Relaxed crystal structures

Na2CO3 (C2/c), relaxed in r2SCAN:
{"group": "C2/c", "cell": {"a": 5.034, "b": 9.226, "c": 5.969, "beta": 103.77}, "sites": [["Na", "4a", 0, 0, 0], ["Na", "4e", 0, 0.338, 0.75], ["C", "4e", 0, 0.3265, 0.25], ["O", "4e", 0, 0.1868, 0.25], ["O", "8f", 0.1856, 0.3956, 0.1777]]}

Na2CO3 (Cc), relaxed in r2SCAN:
{"group": "Cc", "cell": {"a": 5.054, "b": 9.193, "c": 5.97, "beta": 103.46}, "sites": [["Na", "4a", 0, -0.0007, 0], ["Na", "4a", 0.0028, 0.3393, 0.7494], ["C", "4a", -0.0043, 0.3272, 0.2488], ["O", "4a", 0.0275, 0.188, 0.2534], ["O", "4a", 0.165, 0.4095, 0.1768], ["O", "4a", 0.794, 0.3828, 0.3168]]}

Na2CO3 (Cc), relaxed in PBE0:
{"group": "Cc", "cell": {"a": 5.108, "b": 9.158, "c": 6.081, "beta": 102.23}, "sites": [["Na", "4a", 0, -0.0011, 0], ["Na", "4a", 0.0015, 0.3407, 0.7508], ["C", "4a", -0.0059, 0.3272, 0.2482], ["O", "4a", 0.0394, 0.1894, 0.2552], ["O", "4a", 0.1572, 0.4149, 0.1812], ["O", "4a", 0.7854, 0.3765, 0.3087]]}

Na2CO3 (Cc), relaxed in PBEsol:
{"group": "Cc", "cell": {"a": 5.097, "b": 9.175, "c": 6.036, "beta": 102.79}, "sites": [["Na", "4a", 0, -0.001, 0], ["Na", "4a", 0.0022, 0.3397, 0.7503], ["C", "4a", -0.0054, 0.3278, 0.2485], ["O", "4a", 0.0385, 0.1888, 0.2553], ["O", "4a", 0.1591, 0.4152, 0.1792], ["O", "4a", 0.7859, 0.3783, 0.3114]]}

Na2CO3 (C2/c), relaxed in r2SCAN:
{"group": "C2/c", "cell": {"a": 9.038, "b": 5.595, "c": 7.328, "beta": 113.92}, "sites": [["Na", "8f", 0.2063, 0.0277, 0.3501], ["C", "4e", 0, 0.5371, 0.25], ["O", "4e", 0, 0.7662, 0.25], ["O", "8f", 0.1355, 0.4213, 0.3151]]}

Na2CO3 (Pmmn), relaxed in r2SCAN:
{"group": "Pmmn", "origin": 2, "cell": {"a": 3.628, "b": 5.385, "c": 7.996}, "sites": [["Na", "2a", 0.25, 0.25, 0.0177], ["Na", "2a", 0.25, 0.25, 0.5987], ["C", "2b", 0.25, 0.75, 0.7357], ["O", "2b", 0.25, 0.75, 0.5758], ["O", "4e", 0.25, 0.544, 0.8191]]}
